Relaxed structures: R-3m Sr3P2O8(01-12) on Pnma CaTiO3(100)

1 cell of Sr3P2O8(01-12) on 1 of CaTiO3(100), with [2-1-10] along [001]; the film is strained by +4.8% and +0.0% in the plane and −1.3% along its normal. The learned potential PET-MAD placed the film on the substrate, for up to three pairs of terminations. DFT then relaxed up to 6 Å on each side of the interface, with the rest of the substrate held and the rest of the film rigid, and the same atoms of each slab alone.

The strained slab of R-3m Sr3P2O8(01-12) alone (40 O, 10 P and 15 Sr atoms), relaxed in r2SCAN+rVV10:
65
Lattice="5.3625 0 0 0 7.62 0 0 0 33.6" pbc="T T F"
O 3.488 6.416 6.532
Sr 0.693 5.813 7.013
O 3.921 1.266 7.067
P 3.505 7.524 7.593
O 2.102 7.543 8.313
O 1.939 4.163 8.356
O 4.549 4.202 8.431
Sr 0.447 1.993 8.601
O 4.584 7.159 8.696
P 3.227 3.986 9.2
O 3.239 2.572 9.828
O 3.162 5.06 10.333
Sr 0.493 5.569 10.305
Sr 3.204 0.271 10.822
O 0.55 0.814 10.81
O 0.528 3.307 11.226
P 0.536 1.922 11.893
O 1.795 6.226 12.534
O 4.64 6.222 12.53
Sr 3.217 3.998 12.653
O 1.795 1.773 12.776
O 4.637 1.773 12.776
P 0.535 6.054 13.419
O 0.536 4.653 14.057
Sr 3.216 0.09 14.374
O 0.531 7.166 14.493
O 3.216 2.905 14.961
Sr 0.535 2.359 15.079
O 3.216 5.417 15.4
P 3.216 4.016 16.037
O 1.959 0.674 16.677
O 4.476 0.678 16.681
Sr 0.536 6.07 16.8
O 1.956 3.845 16.923
O 4.476 3.845 16.923
P 3.216 0.506 17.566
O 3.217 6.725 18.204
Sr 0.535 2.162 18.521
O 3.212 1.618 18.64
O 0.535 4.977 19.108
Sr 3.216 4.431 19.226
O 0.534 7.489 19.547
P 0.535 6.088 20.184
O 4.64 2.746 20.824
O 1.795 2.75 20.828
Sr 3.217 0.522 20.947
O 1.795 5.917 21.07
O 4.637 5.917 21.07
P 0.535 2.578 21.713
O 0.542 1.187 22.358
O 0.517 3.679 22.803
Sr 3.229 4.235 22.772
Sr 0.581 6.554 23.288
O 3.265 7.069 23.269
O 3.186 1.937 23.763
P 3.2 0.528 24.399
O 1.848 4.976 24.91
Sr 0.631 2.524 25.023
O 1.878 0.315 25.169
O 4.49 0.359 25.244
O 4.331 4.589 25.286
P 2.931 4.617 26.013
O 2.517 3.255 26.543
Sr 0.373 6.325 26.572
O 2.959 5.739 27.062
